Relaxed structures from a DFT study of the reaction C (adatom) + Si (top layer) → C (top layer) + Si (adatom) (an adatom's exchange into the top layer) on clean Si(001)-2×1

They can include metastable forms and reference structures, such as a clean host or a free molecule. Learned potentials proposed many of the starting structures, and made any amorphous part.

A slab (CH32Si112), relaxed in r2SCAN+rVV10 with the first 64 atoms held:
145
Lattice="15.3748 0 0 0 15.3748 0 0 0 22.5" pbc="T T F"
H 1.922 0.789 6
H 5.766 0.789 6
H 9.609 0.789 6
H 13.453 0.789 6
H 1.922 3.055 6
H 5.766 3.055 6
H 9.609 3.055 6
H 13.453 3.055 6
H 1.922 4.633 6
H 5.766 4.633 6
H 9.609 4.633 6
H 13.453 4.633 6
H 1.922 6.899 6
H 5.766 6.899 6
H 9.609 6.899 6
H 13.453 6.899 6
H 1.922 8.476 6
H 5.766 8.476 6
H 9.609 8.476 6
H 13.453 8.476 6
H 1.922 10.742 6
H 5.766 10.742 6
H 9.609 10.742 6
H 13.453 10.742 6
H 1.922 12.32 6
H 5.766 12.32 6
H 9.609 12.32 6
H 13.453 12.32 6
H 1.922 14.586 6
H 5.766 14.586 6
H 9.609 14.586 6
H 13.453 14.586 6
Si 1.922 1.922 6.968
Si 5.766 1.922 6.968
Si 9.609 1.922 6.968
Si 13.453 1.922 6.968
Si 1.922 5.766 6.968
Si 5.766 5.766 6.968
Si 9.609 5.766 6.968
Si 13.453 5.766 6.968
Si 1.922 9.609 6.968
Si 5.766 9.609 6.968
Si 9.609 9.609 6.968
Si 13.453 9.609 6.968
Si 1.922 13.453 6.968
Si 5.766 13.453 6.968
Si 9.609 13.453 6.968
Si 13.453 13.453 6.968
Si 0 1.922 8.327
Si 3.844 1.922 8.327
Si 7.687 1.922 8.327
Si 11.531 1.922 8.327
Si 0 5.766 8.327
Si 3.844 5.766 8.327
Si 7.687 5.766 8.327
Si 11.531 5.766 8.327
Si 0 9.609 8.327
Si 3.844 9.609 8.327
Si 7.687 9.609 8.327
Si 11.531 9.609 8.327
Si 0 13.453 8.327
Si 3.844 13.453 8.327
Si 7.687 13.453 8.327
Si 11.531 13.453 8.327
Si 15.318 0.004 9.679
Si 3.908 3.849 9.69
Si 7.663 3.844 9.686
Si 11.586 3.845 9.692
Si 15.339 3.851 9.703
Si 3.853 7.686 9.674
Si 7.631 7.687 9.672
Si 11.581 7.677 9.653
Si 15.323 7.681 9.676
Si 3.907 11.53 9.684
Si 7.649 11.536 9.672
Si 11.582 11.536 9.682
Si 15.357 11.531 9.687
Si 3.878 15.372 9.696
Si 7.64 15.371 9.698
Si 11.536 15.373 9.697
Si 1.899 0.003 10.937
Si 1.947 3.849 10.943
Si 9.625 3.817 10.946
Si 9.619 7.643 10.876
Si 1.894 7.686 10.942
Si 1.953 11.532 10.943
Si 9.61 11.559 10.919
Si 9.582 15.363 10.994
Si 13.428 0.022 11.133
Si 5.728 7.688 11.113
Si 13.441 7.666 11.124
Si 13.47 11.53 11.137
Si 5.8 3.862 11.158
Si 13.453 3.87 11.183
Si 5.79 11.526 11.151
Si 5.76 15.366 11.17
Si 9.65 9.592 12.118
Si 9.635 5.749 12.232
Si 1.919 1.924 12.265
Si 9.596 1.922 12.3
Si 1.913 5.768 12.276
Si 1.932 9.608 12.268
Si 9.545 13.42 12.325
Si 1.925 13.457 12.265
Si 5.775 9.583 12.537
Si 13.482 9.583 12.51
Si 13.484 13.469 12.522
Si 5.767 1.935 12.558
Si 13.438 1.931 12.572
Si 5.777 5.808 12.559
Si 13.396 5.805 12.616
Si 5.785 13.43 12.587
Si 7.902 9.414 13.616
Si 7.845 6.09 13.749
Si 11.419 9.527 13.666
Si 0.107 1.821 13.803
Si 7.786 1.907 13.824
Si 3.734 2.034 13.801
Si 11.407 2.064 13.837
Si 3.74 5.67 13.803
Si 0.092 5.887 13.816
Si 0.113 9.492 13.8
Si 3.751 9.71 13.803
Si 3.736 13.344 13.803
Si 11.465 13.489 13.776
Si 0.116 13.572 13.803
Si 11.311 5.761 13.866
Si 7.791 13.366 13.9
C 8.423 7.756 14.44
Si 2.857 0.002 14.538
Si 10.459 0.065 14.547
Si 0.985 3.856 14.537
Si 2.85 7.691 14.543
Si 0.982 11.53 14.527
Si 10.518 11.492 14.455
Si 8.654 4.005 14.586
Si 10.369 7.756 14.826
Si 8.342 11.287 15.106
Si 10.865 3.896 15.246
Si 8.264 15.357 15.191
Si 0.632 0.009 15.266
Si 3.211 3.851 15.255
Si 0.629 7.693 15.278
Si 3.204 11.528 15.253
Si 8.565 8.437 16.241
